Relaxed structures from a DFT study of an O vacancy near the interface of amorphous Al2O3 on amorphous InGa3Zn2O8

They can include metastable forms and reference structures, such as a clean host or a free molecule. Learned potentials proposed many of the starting structures, and made any amorphous part.

A periodic cell (Al52Ga30In10O157Zn20), relaxed in r2SCAN:
269
Lattice="11 0 0 0 11 0 0 0 25.3497" pbc="T T T"
Ga 8.377 3.912 0.226
O 7.887 9.379 0.209
O 0.303 9.915 0.282
In 2.519 3.904 0.423
Zn 7.593 0.336 0.727
Zn 3.6 0.685 0.698
O 5.612 7.21 0.673
Ga 5.552 5.245 0.943
Ga 9.602 9.094 0.927
Ga 3.453 7.349 1.014
O 3.696 5.474 1.133
O 8.96 5.473 1.138
O 5.793 3.193 1.198
O 1.535 7.735 1.196
In 10.999 6.197 1.268
O 8.977 2.823 1.603
O 2.992 2.3 1.677
Zn 10.925 2.871 1.704
O 3.301 10.094 1.722
O 0.362 0.989 1.772
Zn 1.444 9.721 1.916
O 8.99 10.557 2.13
O 6.279 0.35 2.175
O 0.788 4.463 2.328
O 9.868 7.8 2.324
Ga 6.036 2.094 2.614
O 6.005 5.521 2.78
Zn 8.303 6.398 2.76
O 3.944 7.815 2.782
O 7.258 8 3.083
Ga 10.285 0.381 3.173
Zn 8.699 3.66 3.285
Ga 5.628 7.29 3.356
Ga 2.819 2.015 3.459
Ga 3.851 9.859 3.451
In 7.287 10.014 3.471
O 0.376 9.833 3.605
O 7.276 2.447 3.934
O 4.645 2.537 3.857
Zn 4.771 4.574 3.885
O 0.944 6.722 3.853
Ga 10.702 8.075 3.966
O 2.852 0.34 4.115
Ga 1.266 4.813 4.08
O 9.999 1.878 4.272
O 8.709 5.237 4.297
Zn 2.787 7.14 4.323
O 5.419 9.764 4.394
O 1.753 2.949 4.581
O 3.107 5.218 4.658
O 8.67 10.687 4.917
O 2.952 8.917 5.03
Zn 1.603 10.352 5.142
Ga 8.3 1.524 5.212
O 5.163 7.226 5.171
Ga 5.477 2.45 5.564
O 5.893 4.261 5.601
O 10.005 7.99 5.629
O 0.512 4.704 5.818
Zn 10.682 2.919 5.876
Ga 4.618 8.858 5.983
O 6.642 1.141 6.109
In 7.796 4.997 6.211
Zn 4.784 5.845 6.393
O 8.74 2.867 6.495
In 2.421 3.849 6.536
Zn 10.736 6.33 6.599
O 4.036 2.434 6.731
In 9.109 9.571 6.694
O 0.53 10.289 6.684
O 4.52 10.461 6.99
O 7.066 9.165 7.192
O 0.932 2.459 7.444
O 1.344 7.056 7.438
Ga 6.299 10.816 7.4
O 9.185 5.722 7.49
O 6.295 6.013 7.635
O 3.624 5.086 7.73
Zn 1.46 0.578 7.788
O 4.198 8.06 7.779
Ga 0.844 8.738 7.769
O 8.828 0.25 8.081
Ga 4.421 1.924 8.45
In 8.019 2.226 8.479
O 10.101 8.823 8.459
O 6.107 1.178 8.703
Zn 2.881 6.706 8.691
Ga 3.837 9.8 8.67
In 6.16 7.825 8.771
O 3.124 0.749 8.903
Ga 5.423 4.832 8.927
O 2.002 9.555 8.891
O 7.1 4.003 9.077
Ga 0.346 2.753 9.218
Zn 8.736 5.149 9.263
O 9.622 3.229 9.528
O 5.472 9.717 9.617
O 0.231 0.882 9.7
O 4.481 3.301 9.659
O 1.606 3.963 9.814
Ga 9.567 10.945 9.79
O 4.807 6.305 9.925
Ga 9.485 7.907 9.92
O 7.767 7.295 9.956
Zn 1.89 0.074 10.382
O 10.036 6.232 10.392
Zn 6.266 0.253 10.577
O 8.181 1.004 10.566
O 2.066 6.956 10.582
Ga 3.071 3.356 10.83
O 9.787 9.481 10.975
In 0.741 5.419 11.163
O 2.968 9.823 11.322
O 2.427 1.772 11.536
In 9.103 2.593 11.667
Ga 4.423 6.376 11.735
Zn 7.833 6.314 11.755
Ga 2.158 8.306 11.868
O 10.956 3.546 11.992
O 3.531 4.685 12.042
O 5.295 1.032 12.076
O 8.164 4.451 12.16
O 6.061 6.953 12.337
Zn 3.655 0.173 12.538
O 10.283 1.089 12.818
Ga 1.058 1.575 12.819
Ga 9.834 9.118 12.833
O 3.455 7.47 12.929
O 8.464 7.873 12.947
O 0.61 8.34 12.991
O 0.622 5.656 13.284
O 1.949 0.082 13.515
Ga 6.184 1.798 13.463
Ga 6.697 8.29 13.504
O 8.029 2.105 13.648
O 5.971 3.616 13.742
Al 0.046 4.073 13.71
Zn 4.124 4.16 13.776
O 6.577 10.098 13.792
Al 7.786 4.09 13.855
O 1.287 2.873 14.073
Al 0.686 7.069 14.277
O 9.707 10.035 14.421
Ga 9.439 0.955 14.586
O 9.527 4.071 14.611
Al 3.749 7.509 14.738
O 7.461 5.64 14.758
O 4.206 5.716 15.027
O 5.678 7.677 14.982
O 3.36 9.303 15.087
Al 1.999 10.48 15.148
O 5.54 1.344 15.195
O 2.095 6.82 15.258
O 10.298 7.291 15.311
Al 6.503 10.809 15.38
O 3.301 3.442 15.521
Al 5.881 5.894 15.685
Al 8.714 6.519 15.736
Al 1.467 2.531 15.846
O 8.106 0.344 15.945
O 10.55 1.929 15.883
Al 2.567 5.153 15.879
Al 9.938 9.005 15.918
O 2.292 0.964 16.047
O 0.851 4.306 16.107
O 8.26 8.242 16.133
O 0.67 9.662 16.054
Al 4.826 2.739 16.183
Al 9.858 3.61 16.393
O 5.832 4.2 16.568
O 5.786 9.757 16.58
Al 4.101 9.35 16.712
O 8.155 2.887 16.886
Al 6.611 8.117 16.86
O 8.965 5.247 16.975
O 4.125 7.661 17.082
Al 7.378 4.395 17.419
Al 8.066 1.247 17.465
O 2.65 5.334 17.63
O 2.958 10.202 17.642
O 4.36 1.977 17.672
O 1.612 2.552 17.808
Al 1.193 9.625 17.777
Al 2.75 1.034 17.906
O 10.378 3.497 18.213
Al 1.173 4.394 18.213
Al 2.921 6.991 18.152
O 10.263 9.113 18.177
O 6.616 0.689 18.323
O 1.475 7.974 18.265
O 9.461 0.867 18.486
O 0.097 5.793 18.547
O 7.009 8.616 18.535
O 0.972 0.203 18.607
Al 0.021 1.844 18.559
Al 9.469 5.099 19.024
Al 10.832 7.472 19.026
O 7.65 4.591 19.136
Al 5.187 1.587 19.211
O 9.058 6.917 19.396
Al 6.486 10.17 19.362
Al 9.595 10.319 19.352
O 3.477 0.923 19.676
O 4.886 9.345 19.736
O 3.493 6.818 19.799
Al 7.457 7.432 19.775
O 1.883 4.309 20.045
O 6.012 6.395 19.986
O 6.002 2.896 20.154
O 8.083 10.21 20.232
O 0.561 1.893 20.277
Al 6.282 4.68 20.441
Al 1.114 0.151 20.486
O 5.795 0.46 20.624
Al 4.912 7.742 20.553
O 2.231 9.728 20.62
O 9.923 4.676 20.712
O 0.348 7.471 20.723
Al 3.892 10.479 20.699
Al 3.008 5.468 20.811
O 10.562 10.322 20.798
Al 1.401 3.056 21.224
O 6.806 8.281 21.3
O 4.451 4.601 21.359
Al 6.654 1.818 21.479
Al 0.193 5.796 21.577
Al 1.866 8.139 21.56
O 3.787 8.213 21.894
Al 7.808 9.607 21.883
O 8.334 2.338 21.961
O 7.294 4.895 21.991
O 1.959 6.255 21.992
Al 8.96 4.186 22.128
O 2.795 2.457 22.221
O 1.137 0.402 22.285
O 0.568 3.996 22.428
O 4.027 10.944 22.502
Al 4.229 3.409 22.648
Al 10.773 10.189 22.614
O 9.251 9.067 22.744
O 7.2 0.074 22.831
O 9.916 6.024 22.803
O 5.714 2.448 22.853
Al 2.596 0.855 23.053
O 0.959 8.835 23.058
Al 6.691 5.756 23.425
O 5.113 6.361 23.399
Al 8.562 1.392 23.469
Al 4.315 7.867 23.508
Al 5.481 10.827 23.543
Al 9.371 7.469 23.562
O 10.055 0.498 23.879
O 9.328 3.729 23.924
O 7.692 7.104 24.027
O 5.565 9.108 23.992
Al 0.094 3.992 24.083
O 4.108 3.485 24.416
O 2.172 0.591 24.708
O 3.002 8.043 24.653
Al 5.762 2.596 24.772
O 6.714 4.58 24.816
Al 1.16 8.403 24.801
O 5.182 0.856 24.925
O 7.585 1.905 24.861
O 0.974 5.188 25.015
O 10.369 7.717 25.005
Al 6.697 8.196 25.044
O 0.564 2.619 25.102
Al 0.463 0.774 25.246

A periodic cell (Al52Ga30In10O157Zn20, charge +1, net moment 1 μB), relaxed in r2SCAN:
269
Lattice="11 0 0 0 11 0 0 0 25.3497" pbc="T T T"
O 7.876 9.373 0.204
Ga 8.338 3.947 0.297
O 0.299 9.922 0.291
In 2.528 3.902 0.435
Zn 7.54 0.31 0.659
Zn 3.611 0.674 0.697
O 5.597 7.205 0.667
Ga 5.544 5.249 0.946
Ga 9.594 9.104 0.93
Ga 3.45 7.354 1.014
O 3.69 5.476 1.143
O 8.967 5.506 1.129
O 5.825 3.199 1.191
O 1.532 7.747 1.198
In 0.01 6.213 1.274
O 8.99 2.848 1.627
O 3.01 2.292 1.678
Zn 10.937 2.882 1.727
O 3.301 10.088 1.724
O 0.368 1.003 1.785
Zn 1.445 9.71 1.925
O 8.988 10.561 2.124
O 6.28 0.355 2.163
O 0.803 4.477 2.326
O 9.872 7.806 2.325
Ga 6.044 2.096 2.613
O 6.01 5.525 2.782
Zn 8.308 6.402 2.774
O 3.945 7.814 2.786
O 7.26 8.004 3.078
Ga 10.279 0.382 3.172
Zn 8.714 3.642 3.334
Ga 5.632 7.295 3.361
Ga 2.829 2.015 3.461
Ga 3.858 9.862 3.453
In 7.293 10.021 3.457
O 0.375 9.839 3.61
O 4.653 2.546 3.856
Zn 4.779 4.583 3.895
O 0.946 6.728 3.858
O 7.27 2.438 3.954
Ga 10.703 8.081 3.97
O 2.861 0.342 4.121
Ga 1.274 4.821 4.082
O 9.993 1.884 4.274
O 8.714 5.241 4.311
Zn 2.79 7.146 4.329
O 5.429 9.767 4.392
O 1.757 2.955 4.575
O 3.113 5.223 4.671
O 8.671 10.685 4.922
O 2.962 8.92 5.038
Zn 1.609 10.349 5.14
Ga 8.303 1.516 5.232
O 5.176 7.228 5.18
Ga 5.494 2.454 5.559
O 5.899 4.269 5.612
O 10.01 7.993 5.635
O 0.518 4.706 5.821
Zn 10.691 2.922 5.872
Ga 4.631 8.863 5.984
O 6.65 1.148 6.136
In 7.797 5.004 6.225
Zn 4.786 5.855 6.408
O 8.752 2.866 6.511
In 2.435 3.858 6.529
Zn 10.738 6.33 6.597
O 4.044 2.439 6.723
In 9.107 9.567 6.699
O 0.534 10.292 6.686
O 4.532 10.458 6.998
O 7.068 9.161 7.201
O 0.942 2.459 7.441
O 1.341 7.057 7.442
Ga 6.309 10.816 7.419
O 9.188 5.733 7.503
O 3.625 5.092 7.745
O 6.298 6.014 7.652
Zn 1.482 0.582 7.763
O 4.202 8.055 7.793
Ga 0.844 8.74 7.768
O 8.815 0.244 8.099
Ga 4.424 1.923 8.439
In 8.02 2.226 8.492
O 10.104 8.825 8.468
O 6.107 1.183 8.717
Zn 2.868 6.706 8.7
Ga 3.844 9.796 8.674
In 6.162 7.829 8.777
O 3.123 0.748 8.889
Ga 5.427 4.833 8.94
O 2.008 9.542 8.894
O 7.107 4.004 9.089
Ga 0.347 2.739 9.206
Zn 8.751 5.134 9.266
O 9.634 3.23 9.549
O 5.479 9.727 9.625
O 0.223 0.878 9.709
O 4.477 3.298 9.653
O 1.581 3.957 9.836
Ga 9.56 10.945 9.806
Ga 9.485 7.906 9.924
O 4.835 6.304 9.959
O 7.756 7.333 9.991
Zn 1.887 0.053 10.359
O 10.014 6.228 10.424
Zn 6.271 0.266 10.583
O 8.186 1.019 10.584
O 2.057 6.932 10.594
Ga 3.061 3.345 10.812
O 9.778 9.478 10.991
In 0.718 5.396 11.199
O 2.983 9.817 11.308
O 2.427 1.751 11.51
In 9.133 2.607 11.682
Zn 7.842 6.307 11.737
Ga 4.436 6.357 11.759
Ga 2.171 8.3 11.852
O 3.535 4.664 12.033
O 5.304 1.053 12.092
O 10.959 3.551 12.095
O 8.136 4.443 12.153
O 6.07 6.892 12.427
Zn 3.652 0.184 12.513
O 10.273 1.05 12.817
Ga 1.046 1.554 12.786
Ga 9.845 9.112 12.843
O 3.473 7.481 12.935
O 8.495 7.837 12.981
O 0.624 8.349 12.985
O 0.695 5.662 13.308
O 1.952 0.062 13.5
Ga 6.176 1.859 13.459
Ga 6.735 8.252 13.531
O 8.025 2.129 13.656
O 5.952 3.667 13.804
Zn 4.041 4.091 13.759
Al 7.808 4.088 13.85
O 6.553 10.044 13.799
Al 0.151 4.088 13.856
O 1.385 2.811 14.036
Al 0.719 7.094 14.273
O 9.696 10.003 14.45
Ga 9.445 0.926 14.578
O 9.525 4.12 14.62
Al 3.737 7.517 14.743
O 7.472 5.628 14.781
O 4.171 5.711 14.969
O 5.736 7.624 15.079
O 3.384 9.3 15.1
Al 2.015 10.479 15.134
O 5.541 1.369 15.187
O 2.104 6.865 15.292
O 10.34 7.287 15.326
Al 6.483 10.829 15.349
O 3.311 3.452 15.542
Al 5.849 5.796 15.545
Al 8.791 6.473 15.68
O 10.557 1.936 15.845
Al 1.502 2.524 15.814
O 8.094 0.329 15.923
O 0.827 4.319 15.867
Al 2.529 5.165 15.853
O 2.316 0.958 16.048
Al 9.95 8.986 15.962
O 0.691 9.66 16.043
O 8.252 8.15 16.131
Al 4.832 2.751 16.192
Al 9.845 3.592 16.372
O 5.834 4.246 16.588
O 5.769 9.788 16.557
Al 4.095 9.347 16.736
Al 6.583 8.176 16.79
O 8.152 2.854 16.863
O 8.913 5.248 16.985
O 4.157 7.651 17.104
Al 7.385 4.322 17.442
Al 8.052 1.214 17.451
O 2.59 5.328 17.604
O 4.373 2.004 17.688
O 2.963 10.209 17.656
O 1.607 2.594 17.762
Al 1.209 9.637 17.764
Al 2.755 1.05 17.905
Al 2.912 6.983 18.146
O 10.242 9.117 18.122
O 10.388 3.512 18.17
O 6.606 0.674 18.299
Al 1.186 4.391 18.32
O 1.471 7.984 18.264
O 9.458 0.866 18.46
Al 0.015 1.844 18.525
O 0.092 5.798 18.525
O 6.956 8.569 18.486
O 0.968 0.221 18.575
Al 9.453 5.125 18.999
Al 10.827 7.478 19.015
O 7.648 4.571 19.139
Al 5.191 1.595 19.233
Al 6.447 10.145 19.329
Al 9.579 10.317 19.331
O 9.043 6.93 19.364
O 3.436 0.948 19.67
O 4.847 9.315 19.699
O 3.481 6.785 19.788
Al 7.433 7.419 19.757
O 6.001 6.359 19.965
O 1.883 4.303 20.069
O 0.556 1.913 20.239
O 6.043 2.847 20.208
O 8.056 10.174 20.182
Al 1.111 0.165 20.463
Al 6.272 4.641 20.466
Al 4.901 7.724 20.538
O 5.732 0.422 20.568
O 2.219 9.738 20.607
O 9.931 4.711 20.68
O 0.325 7.479 20.719
Al 3.893 10.49 20.674
Al 3.009 5.469 20.842
O 10.551 10.336 20.77
Al 1.389 3.037 21.242
O 6.782 8.266 21.265
O 4.448 4.582 21.358
Al 6.685 1.689 21.563
Al 0.177 5.812 21.579
Al 1.848 8.162 21.559
O 3.767 8.189 21.88
Al 7.76 9.618 21.862
O 8.367 2.365 21.973
O 7.299 4.913 21.993
O 1.931 6.257 21.996
Al 8.966 4.23 22.092
O 2.783 2.468 22.239
O 1.112 0.44 22.258
O 0.521 3.982 22.422
O 3.99 10.935 22.487
Al 10.743 10.229 22.604
O 7.036 0.049 22.696
Al 4.24 3.397 22.659
O 9.222 9.098 22.733
O 9.878 5.992 22.817
O 5.72 2.447 22.867
Al 2.577 0.852 23.046
O 0.937 8.867 23.048
Al 6.68 5.768 23.423
O 5.091 6.339 23.385
Al 4.292 7.846 23.499
Al 5.441 10.795 23.525
Al 8.83 1.794 23.6
Al 9.353 7.486 23.552
O 10.101 0.581 23.913
O 9.348 3.624 23.941
O 7.674 7.124 24.008
O 5.528 9.085 23.999
Al 0.124 4.002 24.097
O 4.117 3.478 24.428
O 2.978 8.029 24.641
O 2.178 0.582 24.704
Al 5.768 2.571 24.766
O 6.733 4.608 24.821
Al 1.148 8.418 24.795
O 5.197 0.829 24.925
O 7.593 1.921 24.863
O 0.982 5.21 25.011
O 10.363 7.728 24.989
Al 6.678 8.198 25.043
O 0.6 2.638 25.12
Al 0.486 0.779 25.273

A periodic cell (Al52Ga30In10O157Zn20, charge +1, net moment 1 μB), relaxed in r2SCAN:
269
Lattice="11 0 0 0 11 0 0 0 25.3497" pbc="T T T"
O 7.865 9.371 0.186
Ga 8.318 3.965 0.293
O 0.29 9.915 0.282
In 2.513 3.895 0.446
O 5.561 7.193 0.613
Zn 7.539 0.312 0.664
Zn 3.603 0.659 0.703
Ga 9.582 9.101 0.923
Ga 5.526 5.245 0.953
Ga 3.445 7.356 1.015
O 3.673 5.474 1.14
O 8.952 5.523 1.107
O 5.817 3.205 1.182
O 1.524 7.743 1.19
In 0.003 6.21 1.274
O 8.971 2.857 1.611
O 3.001 2.276 1.675
Zn 10.918 2.871 1.73
O 3.297 10.066 1.722
O 0.351 0.994 1.782
Zn 1.436 9.704 1.924
O 8.976 10.562 2.105
O 6.266 0.363 2.159
O 0.801 4.467 2.307
O 9.861 7.808 2.315
Ga 6.03 2.105 2.611
O 5.996 5.534 2.783
Zn 8.291 6.404 2.76
O 3.946 7.8 2.797
O 7.24 8.009 3.046
Ga 10.259 0.372 3.176
Zn 8.714 3.636 3.334
Ga 5.628 7.297 3.407
In 7.281 10.025 3.45
Ga 2.821 2.01 3.465
Ga 3.856 9.846 3.456
O 0.367 9.833 3.608
O 0.935 6.724 3.834
O 4.641 2.559 3.852
Zn 4.773 4.598 3.918
O 7.255 2.452 3.955
Ga 10.69 8.074 3.964
O 2.863 0.33 4.119
Ga 1.262 4.815 4.071
O 9.973 1.901 4.248
O 8.713 5.251 4.293
Zn 2.773 7.14 4.334
O 5.427 9.735 4.395
O 1.737 2.953 4.567
O 3.095 5.225 4.675
O 8.681 10.692 4.895
O 2.969 8.902 5.058
Zn 1.607 10.325 5.132
Ga 8.294 1.523 5.231
O 5.195 7.207 5.226
Ga 5.49 2.458 5.553
O 5.894 4.278 5.63
O 10.012 7.998 5.639
Zn 10.704 2.911 5.84
O 0.502 4.716 5.811
Ga 4.64 8.846 6.008
O 6.637 1.132 6.114
In 7.812 5.002 6.21
O 8.746 2.883 6.504
In 2.432 3.894 6.534
Zn 4.805 5.844 6.481
Zn 10.726 6.33 6.597
O 4.027 2.439 6.708
In 9.092 9.563 6.683
O 0.567 10.303 6.709
O 4.549 10.432 7.03
O 7.066 9.135 7.219
O 0.951 2.453 7.403
Ga 6.338 10.812 7.422
O 9.162 5.778 7.514
O 1.28 7.08 7.497
Zn 1.58 0.614 7.678
O 6.312 5.982 7.728
O 3.593 5.12 7.789
O 4.221 8.028 7.847
Ga 0.825 8.777 7.812
O 8.782 0.251 8.052
Ga 4.439 1.909 8.409
In 8.031 2.23 8.492
O 10.077 8.921 8.54
O 6.117 1.179 8.717
Zn 2.828 6.726 8.691
Ga 3.87 9.774 8.713
In 6.185 7.824 8.822
O 3.129 0.742 8.886
Ga 5.509 4.828 9.045
O 2.04 9.478 8.958
Ga 0.362 2.692 9.164
O 7.169 3.989 9.218
Zn 8.82 5.104 9.268
O 9.673 3.22 9.549
O 4.511 3.285 9.633
O 0.214 0.856 9.721
O 5.492 9.721 9.683
Ga 9.571 10.878 9.742
O 1.576 3.933 9.806
Ga 9.489 7.905 9.97
O 5.002 6.274 10.131
O 7.746 7.365 10.115
Zn 1.865 0.009 10.336
O 10.08 6.23 10.39
Zn 6.297 0.284 10.602
O 8.219 0.982 10.569
Ga 3.064 3.304 10.733
O 2.186 6.881 10.663
O 9.789 9.467 11.039
In 0.759 5.374 11.183
O 3.001 9.84 11.342
O 2.444 1.738 11.495
In 9.176 2.57 11.636
Zn 7.784 6.263 11.754
Ga 4.375 6.275 11.853
Ga 2.216 8.309 11.874
O 3.494 4.574 12.03
O 5.324 1.144 12.115
O 0.032 3.497 12.136
O 8.258 4.442 12.135
Zn 3.666 0.234 12.494
Ga 1.048 1.589 12.751
O 6.004 6.543 12.84
O 10.28 1.067 12.87
Ga 9.839 9.083 12.864
O 3.503 7.511 12.995
O 8.463 7.803 12.998
O 0.641 8.343 12.996
O 0.777 5.651 13.316
Ga 6.14 2.079 13.428
O 1.952 0.11 13.505
O 8.007 2.179 13.638
Ga 6.748 8.171 13.629
Zn 3.432 3.868 13.746
O 6.006 3.897 13.805
Al 7.981 4.073 13.824
O 6.478 9.95 13.799
Al 0.231 4.086 13.877
O 1.553 2.843 14.018
Al 0.757 7.096 14.274
O 9.687 9.973 14.479
Ga 9.461 0.907 14.584
O 9.621 4.08 14.629
Al 5.841 5.538 14.699
O 7.634 5.611 14.733
O 4.057 5.657 14.828
Al 3.718 7.492 14.839
O 5.54 1.479 15.134
O 3.386 9.308 15.104
Al 2.024 10.495 15.118
O 5.824 7.452 15.223
O 10.376 7.295 15.325
Al 6.433 10.902 15.253
O 2.078 6.891 15.376
O 3.3 3.452 15.65
Al 8.856 6.466 15.664
O 10.613 1.927 15.829
O 0.859 4.312 15.849
O 8.055 0.35 15.866
Al 1.536 2.52 15.851
Al 2.545 5.194 15.9
Al 9.989 8.977 15.996
O 0.715 9.677 16.048
O 2.347 0.956 16.062
O 8.266 8.105 16.149
Al 4.875 2.838 16.219
Al 9.872 3.568 16.375
O 5.875 4.33 16.462
O 5.743 9.845 16.482
Al 6.593 8.293 16.694
Al 4.08 9.374 16.738
O 8.175 2.834 16.833
O 8.892 5.255 16.976
O 4.109 7.668 17.062
Al 8.038 1.195 17.423
Al 7.372 4.298 17.365
O 2.58 5.339 17.644
O 4.416 2.039 17.692
O 2.977 10.228 17.689
O 1.615 2.594 17.781
Al 1.231 9.653 17.767
Al 2.788 1.072 17.913
O 10.219 9.113 18.076
O 10.392 3.506 18.157
Al 2.902 7.004 18.156
O 6.605 0.643 18.276
Al 1.174 4.397 18.348
O 1.457 7.999 18.273
O 9.448 0.856 18.428
O 6.873 8.509 18.417
Al 0.013 1.836 18.524
O 0.064 5.801 18.5
O 0.95 0.218 18.583
Al 9.415 5.136 18.976
Al 10.812 7.478 19.004
O 7.604 4.585 19.069
Al 5.211 1.591 19.235
O 9.015 6.945 19.335
Al 6.423 10.124 19.315
Al 9.576 10.31 19.306
O 3.457 0.96 19.662
Al 7.403 7.419 19.736
O 4.826 9.308 19.687
O 3.47 6.794 19.795
O 5.982 6.353 19.949
O 1.851 4.311 20.083
O 8.046 10.099 20.125
O 0.538 1.915 20.238
O 6.067 2.836 20.201
Al 6.26 4.635 20.447
Al 1.082 0.164 20.469
O 5.749 0.409 20.552
Al 4.891 7.723 20.556
O 2.198 9.747 20.594
O 9.899 4.719 20.651
O 0.307 7.478 20.705
Al 3.877 10.487 20.668
Al 2.997 5.47 20.844
O 10.522 10.339 20.763
O 6.744 8.271 21.235
Al 1.363 3.036 21.252
O 4.429 4.555 21.328
Al 6.688 1.684 21.567
Al 0.156 5.812 21.567
Al 1.831 8.166 21.557
Al 7.744 9.608 21.841
O 3.743 8.214 21.877
O 8.367 2.36 21.971
O 7.289 4.908 21.97
O 1.911 6.259 21.989
Al 8.963 4.235 22.089
O 2.757 2.471 22.242
O 1.094 0.439 22.255
O 0.471 3.981 22.411
O 3.98 10.948 22.469
Al 10.72 10.229 22.609
O 7.028 0.041 22.672
Al 4.225 3.39 22.652
O 9.202 9.089 22.712
O 9.849 5.993 22.793
O 5.705 2.44 22.854
Al 2.561 0.849 23.047
O 0.919 8.869 23.038
O 5.077 6.345 23.296
Al 6.661 5.763 23.403
Al 9.334 7.483 23.547
Al 4.279 7.846 23.494
Al 5.431 10.799 23.514
Al 8.825 1.8 23.605
O 10.086 0.572 23.906
O 9.331 3.628 23.94
O 7.651 7.124 23.986
O 5.517 9.087 23.98
Al 0.109 3.993 24.101
O 4.103 3.479 24.419
O 2.964 8.021 24.631
O 2.168 0.57 24.702
O 7.574 1.911 24.85
Al 5.754 2.57 24.761
O 6.712 4.61 24.802
Al 1.136 8.413 24.79
O 5.176 0.83 24.911
O 0.97 5.205 25
O 10.352 7.724 24.974
Al 6.665 8.2 25.031
O 0.585 2.625 25.111
Al 0.477 0.769 25.277
